Relaxed surfaces of Pb3SnTe4 (Pm-3m)

Miller indices refer to the conventional cell with roughly a = 6.5 Å. A slab's termination, or an adsorbate's site, needn't be the most stable one. Unless it was free, the lattice is the bulk crystal's, which may come from another functional.

A (100) slab (6 Pb, 2 Sn and 8 Te atoms), relaxed in r2SCAN+rVV10 with the first 8 atoms held:
16
Lattice="6.4542 0 0 0 6.4542 0 0 0 24.1013" pbc="T T F"
Te 0 0 10.437
Pb 3.227 0 10.437
Pb 0 3.227 10.437
Te 3.227 3.227 10.437
Sn 0 0 13.664
Te 3.227 0 13.664
Te 0 3.227 13.664
Pb 3.227 3.227 13.664
Te 3.227 0 7.32
Te 0 3.227 7.32
Pb 3.227 3.227 7.381
Sn 0 0 7.478
Te 0 0 16.682
Pb 3.227 0 16.699
Pb 0 3.227 16.699
Te 3.227 3.227 16.83

A (110) slab (9 Pb, 3 Sn and 12 Te atoms), relaxed in r2SCAN+rVV10:
24
Lattice="6.4542 0 0 0 9.1276 0 0 0 28.1115" pbc="T T F"
Te 0 6.763 7.24
Pb 3.227 6.837 7.497
Te 3.227 0.047 9.42
Pb 0 8.917 9.45
Te 3.227 4.561 9.451
Sn 0 4.828 9.457
Pb 3.227 6.863 11.628
Te 0 6.816 11.698
Te 0 2.224 11.814
Pb 3.227 2.285 11.857
Te 3.227 0 14.056
Sn 0 0.221 14.056
Pb 0 4.419 14.056
Te 3.227 4.603 14.056
Te 0 2.224 16.298
Pb 3.227 2.285 16.254
Te 0 6.816 16.414
Pb 3.227 6.863 16.484
Te 3.227 0.047 18.692
Te 3.227 4.561 18.66
Sn 0 4.828 18.655
Pb 0 8.917 18.662
Pb 3.227 6.837 20.615
Te 0 6.763 20.871

A (310) slab (15 Pb, 5 Sn and 20 Te atoms), relaxed in r2SCAN+rVV10 with the first 20 atoms held:
40
Lattice="6.4542 0 0 0 20.41 0 0 0 26.666" pbc="T T F"
Pb 0 6.123 11.292
Te 3.227 6.123 11.292
Sn 0 16.328 11.292
Te 3.227 16.328 11.292
Te 0 3.062 12.313
Pb 3.227 3.062 12.313
Te 0 13.267 12.313
Pb 3.227 13.267 12.313
Pb 0 0 13.333
Te 3.227 0 13.333
Sn 0 10.205 13.333
Te 3.227 10.205 13.333
Te 0 7.144 14.354
Pb 3.227 7.144 14.354
Te 0 17.349 14.354
Pb 3.227 17.349 14.354
Sn 0 4.082 15.374
Te 3.227 4.082 15.374
Pb 0 14.287 15.374
Te 3.227 14.287 15.374
Te 3.227 18.321 7.172
Pb 0 18.204 7.464
Te 0 15.331 8.368
Pb 3.227 15.406 8.357
Te 3.227 12.279 9.311
Pb 0 12.211 9.468
Pb 3.227 19.171 10.06
Te 0 19.284 10.274
Te 0 9.237 10.435
Pb 3.227 9.293 10.461
Pb 3.227 0.916 16.227
Te 0 1.01 16.336
Te 0 11.267 16.447
Pb 3.227 11.439 16.627
Sn 0 18.443 17.106
Te 3.227 18.357 17.299
Pb 3.227 15.217 18.329
Te 0 15.335 18.379
Sn 0 12.491 19.121
Te 3.227 12.341 19.467

A (210) slab (12 Pb, 4 Sn and 16 Te atoms), relaxed in r2SCAN+rVV10 with the first 16 atoms held:
32
Lattice="6.4542 0 0 0 14.4321 0 0 0 24.5224" pbc="T T F"
Te 0 5.773 10.096
Pb 3.227 5.773 10.096
Pb 0 12.989 10.096
Te 3.227 12.989 10.096
Sn 0 2.886 11.54
Te 3.227 2.886 11.54
Te 0 10.102 11.54
Pb 3.227 10.102 11.54
Te 0 0 12.983
Pb 3.227 0 12.983
Pb 0 7.216 12.983
Te 3.227 7.216 12.983
Te 0 4.33 14.426
Pb 3.227 4.33 14.426
Sn 0 11.546 14.426
Te 3.227 11.546 14.426
Te 3.227 4.444 7.271
Te 0 11.566 7.321
Pb 0 4.285 7.481
Pb 3.227 11.464 7.48
Pb 3.227 1.761 8.69
Te 3.227 8.723 8.674
Te 0 1.539 8.766
Sn 0 8.997 8.751
Pb 0 1.14 15.827
Pb 3.227 8.364 15.839
Te 3.227 1.39 15.875
Te 0 8.616 15.852
Sn 0 5.875 16.942
Pb 3.227 13.045 17.037
Te 0 12.803 17.139
Te 3.227 5.68 17.211

A (210) slab (12 Pb, 4 Sn and 16 Te atoms), relaxed in r2SCAN+rVV10 with the first 12 atoms held:
32
Lattice="6.4542 0 0 0 14.4321 0 0 0 25.9657" pbc="T T F"
Te 0 4.33 11.54
Pb 3.227 4.33 11.54
Sn 0 11.546 11.54
Te 3.227 11.546 11.54
Pb 0 1.443 12.983
Te 3.227 1.443 12.983
Te 0 8.659 12.983
Pb 3.227 8.659 12.983
Sn 0 5.773 14.426
Te 3.227 5.773 14.426
Te 0 12.989 14.426
Pb 3.227 12.989 14.426
Te 3.227 13 7.128
Pb 0 12.926 7.371
Te 3.227 3.01 8.744
Pb 3.227 10.355 8.738
Te 0 10.244 8.751
Sn 0 2.895 8.944
Pb 3.227 0.14 9.753
Te 0 0.081 9.976
Te 3.227 7.25 10.229
Pb 0 7.304 10.29
Pb 3.227 2.797 15.673
Te 0 2.967 15.692
Te 3.227 10.055 16.024
Pb 0 9.96 16.152
Pb 3.227 7.182 17.09
Te 0 7.046 17.152
Sn 0 14.163 17.165
Te 3.227 14.371 17.306
Pb 3.227 11.688 18.603
Te 0 11.647 18.733

A (310) slab (15 Pb, 5 Sn and 20 Te atoms), relaxed in r2SCAN+rVV10 with the first 12 atoms held:
40
Lattice="6.4542 0 0 0 20.41 0 0 0 24.625" pbc="T T F"
Te 0 9.185 11.292
Pb 3.227 9.185 11.292
Te 0 19.39 11.292
Pb 3.227 19.39 11.292
Pb 0 6.123 12.313
Te 3.227 6.123 12.313
Sn 0 16.328 12.313
Te 3.227 16.328 12.313
Te 0 3.062 13.333
Pb 3.227 3.062 13.333
Te 0 13.267 13.333
Pb 3.227 13.267 13.333
Te 0 1.082 7.279
Pb 3.227 0.861 7.438
Te 3.227 8.197 8.298
Te 3.227 18.378 8.252
Pb 0 18.566 8.357
Sn 0 7.959 8.532
Te 0 5.154 9.219
Pb 3.227 5.386 9.273
Pb 3.227 15.224 9.441
Te 0 15.377 9.353
Sn 0 1.897 10.082
Te 3.227 2.014 10.224
Te 3.227 12.243 10.215
Pb 0 12.483 10.354
Sn 0 9.885 14.238
Te 3.227 10.192 14.378
Te 3.227 20.4 14.384
Pb 0 0.064 14.539
Pb 3.227 7.244 15.189
Te 0 7.173 15.334
Pb 3.227 17.035 15.352
Te 0 17.295 15.364
Sn 0 3.846 16.2
Pb 0 14.424 16.168
Te 3.227 4.063 16.328
Te 3.227 14.209 16.354
Pb 3.227 1.203 17.172
Te 0 1.13 17.398

A (320) slab (18 Pb, 6 Sn and 24 Te atoms), relaxed in r2SCAN+rVV10 with the first 16 atoms held:
48
Lattice="6.4542 0 0 0 23.271 0 0 0 24.2654" pbc="T T F"
Pb 0 8.055 10.79
Te 3.227 8.055 10.79
Te 0 19.691 10.79
Pb 3.227 19.691 10.79
Te 0 0.895 11.685
Pb 3.227 0.895 11.685
Sn 0 12.531 11.685
Te 3.227 12.531 11.685
Te 0 5.37 12.58
Pb 3.227 5.37 12.58
Pb 0 17.006 12.58
Te 3.227 17.006 12.58
Te 0 9.845 13.475
Pb 3.227 9.845 13.475
Sn 0 21.481 13.475
Te 3.227 21.481 13.475
Te 3.227 13.502 7.132
Te 0 1.948 7.207
Pb 3.227 1.745 7.377
Pb 0 13.408 7.394
Te 0 6.322 8.166
Te 3.227 18.048 8.177
Pb 3.227 6.329 8.323
Sn 0 17.962 8.411
Pb 3.227 11.099 9.023
Te 3.227 22.503 9.008
Pb 0 22.723 9.026
Te 0 10.924 9.111
Sn 0 3.72 9.574
Pb 3.227 15.352 9.601
Te 3.227 3.635 9.758
Te 0 15.289 9.796
Te 3.227 2.625 14.485
Te 0 14.291 14.477
Pb 0 2.543 14.616
Pb 3.227 14.183 14.671
Sn 0 6.789 15.176
Te 3.227 7.022 15.231
Pb 3.227 18.452 15.251
Te 0 18.667 15.254
Pb 0 11.579 15.941
Pb 3.227 23.185 15.933
Te 0 23.057 16.02
Te 3.227 11.472 16.12
Sn 0 16.172 16.796
Pb 3.227 4.539 16.874
Te 0 4.473 17.022
Te 3.227 16.043 17.093

A (320) slab (18 Pb, 6 Sn and 24 Te atoms), relaxed in r2SCAN+rVV10 with the first 20 atoms held:
48
Lattice="6.4542 0 0 0 23.271 0 0 0 25.1605" pbc="T T F"
Pb 0 8.055 10.79
Te 3.227 8.055 10.79
Te 0 19.691 10.79
Pb 3.227 19.691 10.79
Te 0 0.895 11.685
Pb 3.227 0.895 11.685
Sn 0 12.531 11.685
Te 3.227 12.531 11.685
Te 0 5.37 12.58
Pb 3.227 5.37 12.58
Pb 0 17.006 12.58
Te 3.227 17.006 12.58
Te 0 9.845 13.475
Pb 3.227 9.845 13.475
Sn 0 21.481 13.475
Te 3.227 21.481 13.475
Pb 0 2.685 14.37
Te 3.227 2.685 14.37
Te 0 14.321 14.37
Pb 3.227 14.321 14.37
Te 0 1.93 7.199
Pb 3.227 1.727 7.372
Te 0 6.311 8.144
Te 3.227 18.03 8.187
Pb 3.227 6.317 8.285
Sn 0 17.869 8.465
Te 3.227 22.477 8.976
Pb 0 22.705 9.015
Te 0 10.847 9.244
Pb 3.227 10.77 9.284
Sn 0 3.727 9.548
Te 3.227 3.652 9.741
Te 0 15.31 9.935
Pb 3.227 15.536 9.905
Sn 0 6.807 15.184
Te 3.227 7.053 15.207
Te 0 18.707 15.382
Pb 3.227 18.644 15.601
Pb 0 11.616 15.896
Te 3.227 11.602 15.989
Te 0 23.113 16.079
Pb 3.227 22.929 16.153
Pb 3.227 4.508 16.789
Sn 0 16.062 16.79
Te 0 4.428 16.944
Te 3.227 15.973 17.009
Pb 0 20.623 17.772
Te 3.227 20.531 18.041

A (211) slab (12 Pb, 4 Sn and 16 Te atoms), relaxed in r2SCAN+rVV10:
32
Lattice="9.1276 0 0 0 11.179 0 0 0 24.9597" pbc="T T F"
Te 6.902 5.615 7.271
Pb 2.285 11.121 7.542
Te 0.014 9.402 8.46
Pb 4.78 3.881 8.628
Te 4.577 9.465 8.554
Sn 8.832 3.91 8.657
Te 6.853 1.937 9.748
Pb 6.847 7.393 9.722
Pb 2.28 7.678 9.796
Te 2.344 1.817 9.914
Pb 0.036 11.11 11.035
Te 4.575 5.591 11.129
Te 9.118 5.577 11.108
Sn 4.431 11.104 11.064
Pb 6.837 3.685 12.389
Te 2.306 9.28 12.389
Pb 2.273 3.768 12.571
Te 6.869 9.352 12.571
Te 0.011 1.861 13.831
Te 4.554 1.876 13.851
Pb 4.6 7.521 13.925
Sn 8.995 7.527 13.896
Te 6.908 5.636 15.045
Pb 2.284 0.06 15.238
Te 2.289 5.515 15.212
Pb 6.844 10.954 15.164
Sn 4.268 3.543 16.302
Pb 0.216 3.572 16.332
Te 0.014 9.167 16.406
Te 4.578 9.229 16.499
Pb 6.849 7.511 17.418
Te 2.338 1.837 17.689

A (211) slab (12 Pb, 4 Sn and 16 Te atoms), relaxed in r2SCAN+rVV10 with the first 12 atoms held:
32
Lattice="9.1276 0 0 0 11.179 0 0 0 27.5946" pbc="T T F"
Pb 0 0 12.48
Sn 4.564 0 12.48
Te 0 5.59 12.48
Te 4.564 5.59 12.48
Pb 2.282 3.726 13.797
Pb 6.846 3.726 13.797
Te 2.282 9.316 13.797
Te 6.846 9.316 13.797
Te 0 1.863 15.115
Te 4.564 1.863 15.115
Sn 0 7.453 15.115
Pb 4.564 7.453 15.115
Pb 0 7.233 7.534
Te 2.197 5.463 8.566
Te 6.931 5.463 8.566
Te 0 9.272 9.753
Sn 0 3.84 9.98
Pb 4.564 3.688 10.113
Pb 2.117 7.353 10.984
Pb 7.011 7.353 10.984
Te 2.323 1.835 11.247
Te 6.805 1.835 11.247
Pb 2.166 11.07 16.261
Pb 6.961 11.07 16.261
Te 2.281 5.591 16.507
Te 6.847 5.591 16.507
Te 0 9.189 17.569
Sn 4.564 4.135 17.79
Te 4.564 9.297 17.802
Pb 2.489 7.389 18.942
Pb 6.638 7.389 18.942
Te 4.564 5.555 20.302
